Relaxed structures: P3121 GeO2(10-10) on C2/c Ta2O5(100)

1 cell of GeO2(10-10) on 1 of Ta2O5(100), with [1-210] along [010]; the film is strained by −1.8% and −2.5% in the plane and +2.1% along its normal. The learned potential PET-MAD placed the film on the substrate, for up to three pairs of terminations. DFT then relaxed up to 6 Å on each side of the interface, with the rest of the substrate held and the rest of the film rigid, and the same atoms of each slab alone.

The interface (15 Ge, 60 O and 12 Ta atoms), relaxed in r2SCAN+rVV10:
87
Lattice="4.8378 0 0 0 5.5109 0 0 0 56" pbc="T T F"
O 4.69 2.388 7.608
O 0.137 5.141 7.61
Ta 3.755 0.892 8.416
O 2.269 2.119 8.423
Ta 1.074 3.646 8.417
O 2.556 4.876 8.422
O 4.342 0.986 10.21
O 0.492 3.737 10.213
O 2.699 2.864 11.55
O 2.139 0.108 11.55
Ta 3.644 1.339 11.944
Ta 1.195 4.095 11.945
O 0.348 2.291 12.759
O 4.49 5.046 12.759
O 2.767 1.221 13.863
O 2.071 3.976 13.863
Ta 1.231 2.188 14.68
Ta 3.607 4.943 14.68
O 0.273 0.659 15.066
O 4.565 3.414 15.066
O 1.959 2.548 16.411
O 2.879 5.304 16.411
O 4.565 1.682 17.756
O 0.273 4.437 17.756
Ta 3.607 0.153 18.142
Ta 1.231 2.908 18.142
O 2.071 1.12 18.959
O 2.767 3.876 18.959
O 4.495 0.059 20.066
O 0.353 2.799 20.071
Ta 3.63 3.764 20.825
Ta 1.168 1.017 20.947
O 2.699 2.243 21.269
O 2.151 5 21.272
O 4.428 4.166 22.536
O 0.536 1.32 22.698
O 2.158 3.209 23.97
O 2.663 0.396 24.14
Ta 3.651 4.288 24.219
Ta 1.22 1.649 24.523
O 4.592 2.793 25.039
O 0.198 5.471 25.341
O 1.987 1.809 26.368
O 2.976 4.46 26.571
Ge 4.553 5.162 27.002
Ge 2.06 3.169 27.409
O 0.552 3.918 27.86
O 4.606 1.085 27.962
O 2.699 2.844 29.002
Ge 3.69 1.471 29.388
O 2.697 0.082 29.742
O 4.768 1.911 30.679
O 0.427 4.68 31.125
Ge 2.099 5.111 31.303
Ge 4.523 3.243 31.785
O 2.858 3.699 31.998
O 2.357 0.939 32.397
O 0.294 2.775 33.344
Ge 1.333 1.421 33.721
O 0.297 0.063 34.095
O 2.355 1.906 35.045
O 2.858 4.658 35.446
Ge 4.524 5.114 35.657
Ge 2.104 3.243 36.144
O 0.439 3.699 36.357
O 4.776 0.939 36.756
O 2.713 2.775 37.703
Ge 3.752 1.421 38.079
O 2.716 0.063 38.454
O 4.774 1.906 39.403
O 0.439 4.658 39.804
Ge 2.105 5.114 40.015
Ge 4.523 3.243 40.502
O 2.858 3.699 40.715
O 2.357 0.939 41.114
O 0.298 2.776 42.06
Ge 1.352 1.439 42.442
O 0.368 0.062 42.888
O 2.429 1.942 43.716
O 2.936 4.702 44.4
Ge 4.629 5.113 44.46
Ge 2.197 3.197 44.902
O 0.531 3.666 45.096
O 4.834 0.968 45.538
O 2.748 2.643 46.461
Ge 3.831 1.366 46.927
O 3.908 0.63 48.364

The strained slab of P3121 GeO2(10-10) alone (15 Ge and 30 O atoms), relaxed in r2SCAN+rVV10:
45
Lattice="4.8378 0 0 0 5.5109 0 0 0 35.84" pbc="T T F"
O 3.017 4.222 7.073
O 2.914 1.365 7.931
Ge 2.183 2.904 7.906
O 0.489 3.076 7.995
Ge 4.22 4.404 8.368
O 0.194 0.298 8.879
O 3.161 3.312 9.464
Ge 3.828 1.45 9.618
O 2.669 0.27 10.217
O 4.823 1.972 11.003
O 0.459 4.673 11.531
Ge 2.128 5.131 11.722
Ge 4.54 3.244 12.197
O 2.875 3.7 12.411
O 2.374 0.94 12.81
O 0.311 2.776 13.757
Ge 1.35 1.422 14.133
O 0.315 0.064 14.508
O 2.372 1.907 15.457
O 2.875 4.659 15.859
Ge 4.541 5.114 16.069
Ge 2.121 3.244 16.556
O 0.456 3.7 16.769
O 4.793 0.94 17.169
O 2.73 2.776 18.115
Ge 3.769 1.422 18.492
O 2.733 0.064 18.867
O 4.791 1.907 19.816
O 0.456 4.659 20.217
Ge 2.122 5.114 20.428
Ge 4.54 3.244 20.915
O 2.875 3.7 21.128
O 2.374 0.94 21.527
O 0.316 2.777 22.473
Ge 1.369 1.44 22.855
O 0.385 0.063 23.301
O 2.446 1.942 24.129
O 2.953 4.702 24.813
Ge 4.647 5.114 24.873
Ge 2.214 3.198 25.314
O 0.548 3.667 25.509
O 0.013 0.968 25.951
O 2.766 2.644 26.874
Ge 3.848 1.367 27.34
O 3.925 0.631 28.776

The interface (15 Ge, 60 O and 12 Ta atoms), relaxed in r2SCAN+rVV10:
87
Lattice="4.8378 0 0 0 5.5109 0 0 0 53.76" pbc="T T F"
O 4.69 2.388 7.31
O 0.137 5.141 7.311
Ta 3.755 0.892 8.117
O 2.269 2.119 8.124
Ta 1.074 3.646 8.118
O 2.556 4.876 8.123
O 4.342 0.986 9.912
O 0.492 3.737 9.915
O 2.139 0.108 11.252
O 2.699 2.864 11.252
Ta 3.644 1.339 11.646
Ta 1.195 4.095 11.646
O 0.348 2.291 12.46
O 4.49 5.046 12.46
O 2.767 1.221 13.565
O 2.071 3.976 13.565
Ta 1.231 2.188 14.382
Ta 3.607 4.943 14.382
O 0.273 0.659 14.767
O 4.565 3.414 14.767
O 1.959 2.548 16.112
O 2.879 5.304 16.112
O 4.565 1.682 17.458
O 0.273 4.437 17.458
Ta 3.607 0.153 17.843
Ta 1.231 2.908 17.843
O 2.071 1.12 18.66
O 2.767 3.876 18.66
O 4.494 0.058 19.776
O 0.353 2.803 19.769
Ta 3.622 3.769 20.529
Ta 1.163 1.03 20.648
O 2.705 2.244 20.966
O 2.153 5.003 20.968
O 4.443 4.085 22.268
O 0.538 1.385 22.383
O 2.578 0.239 23.576
Ta 3.706 4.315 23.939
O 2.203 3.096 23.957
Ta 1.254 1.421 24.247
O 0.065 5.51 24.848
O 4.579 2.717 24.989
O 2.213 1.27 25.994
Ge 3.531 2.313 26.369
O 2.842 3.924 26.648
O 4.638 1.906 27.635
O 0.428 4.699 28.052
Ge 2.107 4.3 28.188
Ge 4.511 0.589 28.765
O 2.849 0.139 29.004
O 2.32 2.878 29.192
O 0.306 1.11 30.294
Ge 1.362 2.472 30.588
O 0.363 3.858 30.956
O 2.42 2.031 31.9
O 2.924 4.79 32.301
Ge 4.589 4.335 32.512
Ge 2.169 0.695 32.999
O 0.504 0.239 33.212
O 0.004 2.998 33.611
O 2.779 1.163 34.558
Ge 3.817 2.517 34.935
O 2.782 3.874 35.31
O 0.002 2.031 36.259
O 0.505 4.79 36.66
Ge 2.171 4.335 36.871
Ge 4.588 0.695 37.358
O 2.923 0.239 37.571
O 2.423 2.998 37.97
O 0.36 1.163 38.917
Ge 1.398 2.517 39.294
O 0.363 3.874 39.669
O 2.42 2.031 40.618
O 2.924 4.79 41.019
Ge 4.589 4.335 41.23
Ge 2.189 0.709 41.704
O 0.527 0.242 41.904
O 0.032 3.082 42.453
O 2.745 1.371 43.203
Ge 3.871 2.561 43.834
O 3.213 4.388 44.035
O 0.21 1.391 44.588
Ge 4.277 5.501 45.117
O 0.577 4.192 45.502
O 2.94 2.434 45.573
Ge 2.255 3.981 45.609
O 3.085 5.307 46.417

The strained slab of P3121 GeO2(10-10) alone (15 Ge and 30 O atoms), relaxed in r2SCAN+rVV10:
45
Lattice="4.8378 0 0 0 5.5109 0 0 0 33.6" pbc="T T F"
O 2.084 1.079 6.931
O 2.643 3.827 6.904
Ge 2.808 2.38 7.842
Ge 1.974 5.111 7.855
O 4.449 1.937 8.219
O 0.343 4.771 8.331
Ge 4.427 0.513 9.277
O 2.136 2.807 9.412
O 2.774 5.494 9.401
O 0.269 1.021 10.78
Ge 1.322 2.432 10.887
O 0.335 3.826 11.236
O 2.424 2.033 12.188
O 2.927 4.792 12.589
Ge 4.593 4.336 12.8
Ge 2.173 0.696 13.287
O 0.508 0.24 13.5
O 0.007 3 13.899
O 2.782 1.164 14.846
Ge 3.821 2.518 15.223
O 2.785 3.876 15.598
O 0.005 2.033 16.547
O 0.508 4.792 16.948
Ge 2.174 4.336 17.159
Ge 4.592 0.696 17.646
O 2.927 0.24 17.859
O 2.426 3 18.258
O 0.363 1.164 19.205
Ge 1.402 2.518 19.582
O 0.366 3.876 19.956
O 2.424 2.033 20.906
O 2.927 4.792 21.307
Ge 4.593 4.336 21.517
Ge 2.192 0.711 21.992
O 0.531 0.243 22.192
O 0.036 3.083 22.74
O 2.748 1.373 23.49
Ge 3.874 2.562 24.122
O 3.216 4.39 24.323
O 0.213 1.392 24.876
Ge 4.281 5.503 25.404
O 0.581 4.194 25.789
O 2.944 2.436 25.861
Ge 2.258 3.983 25.897
O 3.088 5.308 26.705
